Relaxed surfaces of TiHf2O6 (Pbcn)

Miller indices refer to the conventional cell with roughly a = 14.5 Å, b = 5.6 Å, c = 5.1 Å. A slab's termination, or an adsorbate's site, needn't be the most stable one. Unless it was free, the lattice is the bulk crystal's, which may come from another functional.

A (010) slab with CO added as an adsorbate (CHf16O49Ti8), relaxed in r2SCAN with the first 45 atoms held:
74
Lattice="5.0965 0 0 0 14.4337 0 0 0 25.0897" pbc="T T F"
O 5.078 3.569 6.328
O 2.702 6.171 6.308
O 4.943 8.262 6.308
O 2.567 10.865 6.328
O 2.703 1.085 6.41
O 4.942 13.348 6.41
Ti 1.274 7.217 6.896
Hf 1.308 2.37 7.195
Hf 1.24 12.064 7.195
Hf 3.945 4.911 7.336
Hf 3.7 9.523 7.336
Ti 3.822 0 7.387
O 2.416 3.77 8.019
O 0.49 5.979 7.962
O 2.058 8.454 7.962
O 0.132 10.663 8.019
O 0.073 1.147 8.162
O 2.476 13.286 8.162
O 2.656 1.196 9.035
O 4.983 3.693 9.018
O 2.661 10.74 9.018
O 4.988 13.238 9.035
O 3.096 5.973 9.139
O 4.548 8.461 9.139
Ti 1.274 0 9.606
Hf 1.431 4.869 9.679
Hf 1.117 9.565 9.679
Hf 3.967 2.326 10.137
Hf 3.677 12.108 10.137
Ti 3.822 7.217 10.31
O 0.505 1.211 10.771
O 2.367 3.477 10.795
O 0.286 6.132 10.775
O 2.262 8.302 10.775
O 0.182 10.957 10.795
O 2.043 13.222 10.771
O 3.053 1.211 11.819
O 4.915 3.477 11.795
O 2.835 6.132 11.814
O 4.81 8.302 11.814
O 2.73 10.957 11.795
O 4.592 13.222 11.819
Ti 1.274 7.217 12.279
Hf 1.419 2.326 12.453
Hf 1.129 12.108 12.453
Hf 3.99 4.876 12.907
Hf 3.711 9.597 12.928
Ti 3.782 14.414 12.985
O 2.051 8.462 13.445
O 0.094 1.167 13.545
O 0.56 5.977 13.455
O 2.308 13.334 13.522
O 2.469 3.678 13.581
O 0.217 10.693 13.566
O 2.579 1.168 14.43
O 4.893 13.27 14.482
O 4.992 3.769 14.555
O 3.057 5.973 14.626
O 4.65 8.445 14.622
O 2.768 10.7 14.635
Ti 1.203 0.023 15.158
Hf 1.215 9.51 15.231
Hf 1.405 4.921 15.256
Hf 3.821 2.402 15.363
Hf 3.816 12.077 15.601
Ti 3.856 7.215 15.682
O 0.083 1.101 16.173
O 2.235 13.346 16.174
O 2.527 3.589 16.278
O 0.176 6.167 16.294
O 2.441 8.25 16.287
O 0.086 10.785 16.3
C 4.602 13.056 17.767
O 4.942 13.369 18.789

A (010) slab with CO added as an adsorbate (CHf16O49Ti8), relaxed in r2SCAN with the first 45 atoms held:
74
Lattice="5.0965 0 0 0 14.4337 0 0 0 25.0897" pbc="T T F"
O 5.078 3.569 6.328
O 2.702 6.171 6.308
O 4.943 8.262 6.308
O 2.567 10.865 6.328
O 2.703 1.085 6.41
O 4.942 13.348 6.41
Ti 1.274 7.217 6.896
Hf 1.308 2.37 7.195
Hf 1.24 12.064 7.195
Hf 3.945 4.911 7.336
Hf 3.7 9.523 7.336
Ti 3.822 0 7.387
O 2.416 3.77 8.019
O 0.49 5.979 7.962
O 2.058 8.454 7.962
O 0.132 10.663 8.019
O 0.073 1.147 8.162
O 2.476 13.286 8.162
O 2.656 1.196 9.035
O 4.983 3.693 9.018
O 2.661 10.74 9.018
O 4.988 13.238 9.035
O 3.096 5.973 9.139
O 4.548 8.461 9.139
Ti 1.274 0 9.606
Hf 1.431 4.869 9.679
Hf 1.117 9.565 9.679
Hf 3.967 2.326 10.137
Hf 3.677 12.108 10.137
Ti 3.822 7.217 10.31
O 0.505 1.211 10.771
O 2.367 3.477 10.795
O 0.286 6.132 10.775
O 2.262 8.302 10.775
O 0.182 10.957 10.795
O 2.043 13.222 10.771
O 3.053 1.211 11.819
O 4.915 3.477 11.795
O 2.835 6.132 11.814
O 4.81 8.302 11.814
O 2.73 10.957 11.795
O 4.592 13.222 11.819
Ti 1.274 7.217 12.279
Hf 1.419 2.326 12.453
Hf 1.129 12.108 12.453
Hf 3.995 4.88 12.922
Hf 3.649 9.556 12.905
Ti 3.823 -0.001 12.981
O 1.98 8.467 13.445
O 0.117 1.178 13.547
O 0.571 5.968 13.45
O 2.471 3.675 13.577
O 0.105 10.729 13.559
O 2.465 13.208 13.564
O 2.622 1.132 14.422
O 5.038 13.276 14.418
O 5 3.746 14.541
O 4.579 8.437 14.632
O 2.669 10.654 14.568
O 3.066 5.987 14.666
Ti 1.266 0.004 15.202
Hf 1.426 4.896 15.248
Hf 1.12 9.532 15.235
Hf 3.859 2.375 15.372
Hf 3.759 12.082 15.37
Ti 3.845 7.237 15.761
O 0.149 1.084 16.173
O 2.383 13.35 16.186
O 2.551 3.551 16.269
O 0.163 6.086 16.273
O 2.319 8.252 16.265
O 5.084 10.876 16.253
C 4.71 8.341 17.785
O 4.943 8.621 18.847

A (010) slab with CO added as an adsorbate (CHf16O49Ti8), relaxed in r2SCAN with the first 45 atoms held:
74
Lattice="5.0965 0 0 0 14.4337 0 0 0 25.0897" pbc="T T F"
O 5.078 3.569 6.328
O 2.702 6.171 6.308
O 4.943 8.262 6.308
O 2.567 10.865 6.328
O 2.703 1.085 6.41
O 4.942 13.348 6.41
Ti 1.274 7.217 6.896
Hf 1.308 2.37 7.195
Hf 1.24 12.064 7.195
Hf 3.945 4.911 7.336
Hf 3.7 9.523 7.336
Ti 3.822 0 7.387
O 2.416 3.77 8.019
O 0.49 5.979 7.962
O 2.058 8.454 7.962
O 0.132 10.663 8.019
O 0.073 1.147 8.162
O 2.476 13.286 8.162
O 2.656 1.196 9.035
O 4.983 3.693 9.018
O 2.661 10.74 9.018
O 4.988 13.238 9.035
O 3.096 5.973 9.139
O 4.548 8.461 9.139
Ti 1.274 0 9.606
Hf 1.431 4.869 9.679
Hf 1.117 9.565 9.679
Hf 3.967 2.326 10.137
Hf 3.677 12.108 10.137
Ti 3.822 7.217 10.31
O 0.505 1.211 10.771
O 2.367 3.477 10.795
O 0.286 6.132 10.775
O 2.262 8.302 10.775
O 0.182 10.957 10.795
O 2.043 13.222 10.771
O 3.053 1.211 11.819
O 4.915 3.477 11.795
O 2.835 6.132 11.814
O 4.81 8.302 11.814
O 2.73 10.957 11.795
O 4.592 13.222 11.819
Ti 1.274 7.217 12.279
Hf 1.419 2.326 12.453
Hf 1.129 12.108 12.453
Hf 4.064 4.917 12.901
Hf 3.573 9.498 12.923
Ti 3.811 14.429 12.973
O 0.094 1.177 13.535
O 0.619 6 13.502
O 1.936 8.443 13.476
O 0 10.779 13.54
O 2.608 3.613 13.557
O 2.445 13.189 13.58
O 2.589 1.122 14.389
O 4.95 13.339 14.435
O 0.073 3.689 14.457
O 3.243 5.87 14.631
O 2.538 10.681 14.596
O 4.503 8.493 14.662
Ti 1.174 0.081 15.197
Hf 1.61 4.801 15.226
Hf 3.907 2.384 15.255
Hf 0.824 9.825 15.255
Hf 3.536 12.234 15.335
Ti 4.225 7.006 15.747
O 0.114 1.146 16.183
O 2.233 13.439 16.228
O 2.677 3.496 16.274
O 4.881 11.113 16.263
O 0.401 5.874 16.367
C 2.641 7.886 16.706
O 1.575 8.593 16.752
O 3.684 8.131 17.37
